Relaxed crystal structures

ZrWC2 (Pnma), relaxed in r2SCAN:
{"group": "Pnma", "cell": {"a": 5.541, "b": 3.177, "c": 10.702}, "sites": [["Zr", "4c", 0.098, 0.25, 0.1366], ["W", "4c", 0.3985, 0.25, 0.8895], ["C", "4c", 0.1528, 0.25, 0.7547], ["C", "4c", 0.25, 0.25, 0.4941]]}

NbWC2 (Pnma), relaxed in r2SCAN:
{"group": "Pnma", "cell": {"a": 5.496, "b": 3.063, "c": 10.4}, "sites": [["Nb", "4c", 0.1054, 0.25, 0.1458], ["W", "4c", 0.4002, 0.25, 0.8989], ["C", "4c", 0.1437, 0.25, 0.754], ["C", "4c", 0.2744, 0.25, 0.4982]]}

HfMoC2 (Pnma), relaxed in r2SCAN:
{"group": "Pnma", "cell": {"a": 5.503, "b": 3.145, "c": 10.645}, "sites": [["Hf", "4c", 0.0952, 0.25, 0.1363], ["Mo", "4c", 0.3969, 0.25, 0.8899], ["C", "4c", 0.1526, 0.25, 0.755], ["C", "4c", 0.2562, 0.25, 0.4971]]}

TiWC2 (Pnma), relaxed in r2SCAN:
{"group": "Pnma", "cell": {"a": 5.422, "b": 3.015, "c": 10.449}, "sites": [["Ti", "4c", 0.1014, 0.25, 0.1339], ["W", "4c", 0.3889, 0.25, 0.8891], ["C", "4c", 0.1417, 0.25, 0.7553], ["C", "4c", 0.2685, 0.25, 0.5011]]}
